Relaxed surfaces of LaCu2Ge2 (I4/mmm)

Miller indices refer to the conventional cell with roughly a = 4.2 Å, c = 10.2 Å. A slab's termination, or an adsorbate's site, needn't be the most stable one. Unless it was free, the lattice is the bulk crystal's, which may come from another functional.

A (103) slab (6 Cu, 6 Ge and 3 La atoms), relaxed in r2SCAN:
15
Lattice="4.2237 0 0 -2.1119 8.1129 0 0 0 22.2356" pbc="T T F"
Cu 2.115 1.62 8.229
Ge 0.005 7.314 8.305
Ge 0.003 2.72 8.532
La 2.114 5.084 8.581
Cu 0.004 0.279 8.716
Cu -0.002 6.328 10.599
Ge 0.002 3.89 10.832
La 2.112 1.516 11.118
Ge 2.11 7.256 11.403
Cu 2.113 4.817 11.637
Cu -0.004 2.753 13.519
Ge -0.003 0.312 13.703
La -0.002 6.061 13.655
Ge 2.107 3.831 13.931
Cu 2.108 1.412 14.006

A (103) slab with CO2H added as an adsorbate (1 C, 12 Cu, 12 Ge, 1 H, 6 La and 2 O atoms), relaxed in r2SCAN with the first 16 atoms held:
34
Lattice="2.1119 8.1129 0 -8.4475 0 0 0 0 22.2356" pbc="T T F"
Cu -6.332 1.62 6.979
Cu -2.108 1.62 6.979
Ge -4.219 7.314 7.055
Ge 0.005 7.314 7.055
Ge -4.22 2.72 7.282
Ge 0.003 2.72 7.282
La -6.334 5.084 7.331
La -2.11 5.084 7.331
Cu -4.22 0.279 7.466
Cu 0.004 0.279 7.466
Cu -4.225 6.328 9.349
Cu -0.002 6.328 9.349
Ge -4.222 3.89 9.582
Ge 0.002 3.89 9.582
La -6.336 1.516 9.868
La -2.112 1.516 9.868
Ge -6.336 7.242 10.132
Ge -2.114 7.254 10.111
Cu -6.329 4.804 10.426
Cu -2.119 4.838 10.424
Cu -4.243 2.963 12.031
Cu 0.036 2.945 12.062
Ge -4.235 0.51 12.287
Ge 0.014 0.501 12.34
La 0.05 6.235 12.475
La -4.265 6.251 12.554
Ge -2.093 3.893 12.7
Cu -2.114 1.502 12.785
Cu -6.326 1.602 12.753
Ge -6.335 4 12.773
C -2.214 5.104 14.294
O -3.25 5.62 14.746
O -1.019 5.52 14.86
H -1.247 6.157 15.561

A (103) slab with CO2H added as an adsorbate (1 C, 12 Cu, 12 Ge, 1 H, 6 La and 2 O atoms), relaxed in r2SCAN with the first 16 atoms held:
34
Lattice="2.1119 8.1129 0 -8.4475 0 0 0 0 22.2356" pbc="T T F"
Cu -6.332 1.62 6.979
Cu -2.108 1.62 6.979
Ge -4.219 7.314 7.055
Ge 0.005 7.314 7.055
Ge -4.22 2.72 7.282
Ge 0.003 2.72 7.282
La -6.334 5.084 7.331
La -2.11 5.084 7.331
Cu -4.22 0.279 7.466
Cu 0.004 0.279 7.466
Cu -4.225 6.328 9.349
Cu -0.002 6.328 9.349
Ge -4.222 3.89 9.582
Ge 0.002 3.89 9.582
La -6.336 1.516 9.868
La -2.112 1.516 9.868
Ge -6.344 7.225 10.07
Ge -2.105 7.225 10.08
Cu -6.344 4.805 10.427
Cu -2.098 4.807 10.42
Cu -4.239 2.915 12.006
Cu 0 2.93 11.997
Ge -4.236 0.497 12.184
Ge -0.005 0.5 12.17
La -4.224 6.153 12.429
Cu -6.346 1.565 12.717
Ge -2.121 3.872 12.705
La -0.011 6.234 12.689
Ge -6.344 3.963 12.75
Cu -2.115 1.441 13.025
C -2.117 0.456 14.725
O -0.027 7.324 14.851
H -2.079 2.057 15.69
O -2.093 1.113 15.895

A (103) slab (12 Cu, 12 Ge and 6 La atoms), relaxed in r2SCAN with the first 16 atoms held:
30
Lattice="2.1119 8.1129 0 -8.4475 0 0 0 0 22.2356" pbc="T T F"
Cu -6.332 1.62 6.979
Cu -2.108 1.62 6.979
Ge -4.219 7.314 7.055
Ge 0.005 7.314 7.055
Ge -4.22 2.72 7.282
Ge 0.003 2.72 7.282
La -6.334 5.084 7.331
La -2.11 5.084 7.331
Cu -4.22 0.279 7.466
Cu 0.004 0.279 7.466
Cu -4.225 6.328 9.349
Cu -0.002 6.328 9.349
Ge -4.222 3.89 9.582
Ge 0.002 3.89 9.582
La -6.336 1.516 9.868
La -2.112 1.516 9.868
Ge -2.113 7.237 10.15
Ge -6.337 7.236 10.151
Cu -6.334 4.801 10.383
Cu -2.11 4.804 10.382
Cu -4.229 2.766 12.195
Cu -0.005 2.767 12.195
Ge -4.228 0.324 12.42
Ge -0.004 0.325 12.42
La -4.228 6.065 12.411
La -0.003 6.067 12.413
Ge -6.34 3.84 12.679
Ge -2.117 3.841 12.676
Cu -6.34 1.423 12.756
Cu -2.116 1.423 12.755

A (103) slab with CO2H added as an adsorbate (1 C, 12 Cu, 12 Ge, 1 H, 6 La and 2 O atoms), relaxed in r2SCAN with the first 16 atoms held:
34
Lattice="2.1119 8.1129 0 -8.4475 0 0 0 0 22.2356" pbc="T T F"
Cu -6.332 1.62 6.979
Cu -2.108 1.62 6.979
Ge -4.219 7.314 7.055
Ge 0.005 7.314 7.055
Ge -4.22 2.72 7.282
Ge 0.003 2.72 7.282
La -6.334 5.084 7.331
La -2.11 5.084 7.331
Cu -4.22 0.279 7.466
Cu 0.004 0.279 7.466
Cu -4.225 6.328 9.349
Cu -0.002 6.328 9.349
Ge -4.222 3.89 9.582
Ge 0.002 3.89 9.582
La -6.336 1.516 9.868
La -2.112 1.516 9.868
Ge -6.338 7.239 10.084
Ge -2.112 7.196 10.169
Cu -6.335 4.849 10.375
Cu -2.105 4.778 10.443
Cu -0.046 2.925 11.999
Cu -4.194 2.868 12.071
Ge -0.015 0.5 12.201
Ge -4.213 0.414 12.344
Ge -6.338 3.833 12.573
Cu -6.332 1.474 12.726
Cu -2.114 1.55 12.748
La -4.274 6.179 12.655
La 0.043 6.179 12.664
Ge -2.121 3.952 12.778
O -5.214 6.434 14.852
O 0.999 6.431 14.852
C -6.331 6.496 15.422
H -6.332 6.618 16.515

A (103) slab (12 Cu, 12 Ge and 6 La atoms), relaxed in HSE06+D4 with the first 16 atoms held:
30
Lattice="2.1119 8.1129 0 -8.4475 0 0 0 0 22.2356" pbc="T T F"
Cu -6.332 1.62 6.979
Cu -2.108 1.62 6.979
Ge -4.219 7.314 7.055
Ge 0.005 7.314 7.055
Ge -4.22 2.72 7.282
Ge 0.003 2.72 7.282
La -6.334 5.084 7.331
La -2.11 5.084 7.331
Cu -4.22 0.279 7.466
Cu 0.004 0.279 7.466
Cu -4.225 6.328 9.349
Cu -0.002 6.328 9.349
Ge -4.222 3.89 9.582
Ge 0.002 3.89 9.582
La -6.336 1.516 9.868
La -2.112 1.516 9.868
Ge -6.337 7.244 10.079
Ge -2.113 7.244 10.079
Cu -6.335 4.805 10.368
Cu -2.111 4.805 10.368
Cu -4.227 2.857 12.04
Cu -0.004 2.857 12.04
Ge -4.226 0.386 12.262
Ge -0.002 0.386 12.262
La -4.226 6.118 12.368
La -0.003 6.118 12.368
Cu -6.337 1.477 12.747
Cu -2.113 1.477 12.747
Ge -6.34 3.904 12.668
Ge -2.116 3.904 12.668

A (103) slab with CO2H added as an adsorbate (1 C, 12 Cu, 12 Ge, 1 H, 6 La and 2 O atoms), relaxed in HSE06+D4 with the first 16 atoms held:
34
Lattice="2.1119 8.1129 0 -8.4475 0 0 0 0 22.2356" pbc="T T F"
Cu -6.332 1.62 6.979
Cu -2.108 1.62 6.979
Ge -4.219 7.314 7.055
Ge 0.005 7.314 7.055
Ge -4.22 2.72 7.282
Ge 0.003 2.72 7.282
La -6.334 5.084 7.331
La -2.11 5.084 7.331
Cu -4.22 0.279 7.466
Cu 0.004 0.279 7.466
Cu -4.225 6.328 9.349
Cu -0.002 6.328 9.349
Ge -4.222 3.89 9.582
Ge 0.002 3.89 9.582
La -6.336 1.516 9.868
La -2.112 1.516 9.868
Ge -2.107 7.205 10.095
Ge -6.339 7.257 10.05
Cu -6.342 4.853 10.413
Cu -2.101 4.762 10.472
Cu -4.173 2.982 11.981
Cu -0.082 3.004 11.965
Ge -0.021 0.527 12.143
Ge -4.194 0.504 12.188
La -4.178 6.266 12.415
La -0.003 6.252 12.549
Ge -6.35 3.863 12.618
Cu -6.331 1.481 12.781
Cu -2.108 1.632 12.77
Ge -2.132 4.067 12.855
C -6.296 4.997 14.271
H -4.528 4.391 14.614
O 1.25 5.748 14.645
O -5.107 5.121 14.909
